Relaxed structures: Cd4STe3

In Cd4STe3, every Cd atom was replaced by Zn or Hg. Each began in the structure of Cd4STe3, and the atoms and the lattice relaxed within its symmetry.

Cd4STe3 (Pmm2), relaxed in r2SCAN:
{"group": "Pmm2", "cell": {"a": 4.523, "b": 9.07, "c": 6.34}, "sites": [["Cd", "1a", 0, 0, 0.9992], ["Cd", "1b", 0, 0.5, 0.0534], ["Cd", "2h", 0.5, 0.2697, 0.4976], ["S", "1d", 0.5, 0.5, 0.261], ["Te", "1c", 0.5, 0, 0.2655], ["Te", "2g", 0, 0.2623, 0.7635]]}

Cd4STe3 (Pmm2), relaxed in r2SCAN+D3(BJ)-ATM:
{"group": "Pmm2", "cell": {"a": 4.504, "b": 9.031, "c": 6.306}, "sites": [["Cd", "1a", 0, 0, 0.9986], ["Cd", "1b", 0, 0.5, 0.0542], ["Cd", "2h", 0.5, 0.2697, 0.4974], ["S", "1d", 0.5, 0.5, 0.2607], ["Te", "1c", 0.5, 0, 0.2656], ["Te", "2g", 0, 0.2626, 0.7636]]}

Zn4STe3 (Pmm2), relaxed in r2SCAN:
{"group": "Pmm2", "cell": {"a": 4.208, "b": 8.428, "c": 5.89}, "sites": [["S", "1d", 0.5, 0.5, 0.262], ["Te", "1c", 0.5, 0, 0.2651], ["Te", "2g", 0, 0.2618, 0.7633], ["Zn", "1a", 0, 0, 0.0004], ["Zn", "1b", 0, 0.5, 0.0532], ["Zn", "2h", 0.5, 0.2728, 0.4969]]}

Zn4STe3 (Pmm2), relaxed in r2SCAN+D3(BJ)-ATM:
{"group": "Pmm2", "cell": {"a": 4.189, "b": 8.392, "c": 5.861}, "sites": [["S", "1d", 0.5, 0.5, 0.2617], ["Te", "1c", 0.5, 0, 0.2654], ["Te", "2g", 0, 0.2621, 0.7634], ["Zn", "1a", 0, 0, 0], ["Zn", "1b", 0, 0.5, 0.0539], ["Zn", "2h", 0.5, 0.2728, 0.4967]]}

Hg4STe3 (Pmm2), relaxed in r2SCAN:
{"group": "Pmm2", "cell": {"a": 4.54, "b": 9.105, "c": 6.374}, "sites": [["Hg", "1a", 0, 0, 0.9962], ["Hg", "1b", 0, 0.5, 0.0531], ["Hg", "2h", 0.5, 0.2668, 0.4985], ["S", "1d", 0.5, 0.5, 0.2635], ["Te", "1c", 0.5, 0, 0.2635], ["Te", "2g", 0, 0.2621, 0.7639]]}

Hg4STe3 (Pmm2), relaxed in r2SCAN+D3(BJ)-ATM:
{"group": "Pmm2", "cell": {"a": 4.519, "b": 9.063, "c": 6.343}, "sites": [["Hg", "1a", 0, 0, 0.9945], ["Hg", "1b", 0, 0.5, 0.0551], ["Hg", "2h", 0.5, 0.2662, 0.4984], ["S", "1d", 0.5, 0.5, 0.2639], ["Te", "1c", 0.5, 0, 0.2629], ["Te", "2g", 0, 0.2627, 0.7641]]}

Hg4STe3 (Pmm2), held on the lattice of Cd4STe3, relaxed in r2SCAN:
{"group": "Pmm2", "cell": {"a": 4.523, "b": 9.07, "c": 6.339}, "sites": [["Hg", "1a", 0, 0, 0.9947], ["Hg", "1b", 0, 0.5, 0.0549], ["Hg", "2h", 0.5, 0.2663, 0.4984], ["S", "1d", 0.5, 0.5, 0.2638], ["Te", "1c", 0.5, 0, 0.2629], ["Te", "2g", 0, 0.2626, 0.764]]}

Hg4STe3 (Pmm2), held on the lattice of Cd4STe3, relaxed in PBEsol:
{"group": "Pmm2", "cell": {"a": 4.477, "b": 8.974, "c": 6.278}, "sites": [["Hg", "1a", 0, 0, 0.996], ["Hg", "1b", 0, 0.5, 0.0544], ["Hg", "2h", 0.5, 0.2669, 0.4982], ["S", "1d", 0.5, 0.5, 0.2631], ["Te", "1c", 0.5, 0, 0.2635], ["Te", "2g", 0, 0.2624, 0.7638]]}

Hg4STe3 (Pmm2), held on the lattice of Cd4STe3, relaxed in r2SCAN+D3(BJ)-ATM:
{"group": "Pmm2", "cell": {"a": 4.504, "b": 9.031, "c": 6.306}, "sites": [["Hg", "1a", 0, 0, 0.9929], ["Hg", "1b", 0, 0.5, 0.057], ["Hg", "2h", 0.5, 0.2656, 0.4983], ["S", "1d", 0.5, 0.5, 0.2642], ["Te", "1c", 0.5, 0, 0.2622], ["Te", "2g", 0, 0.2634, 0.7641]]}
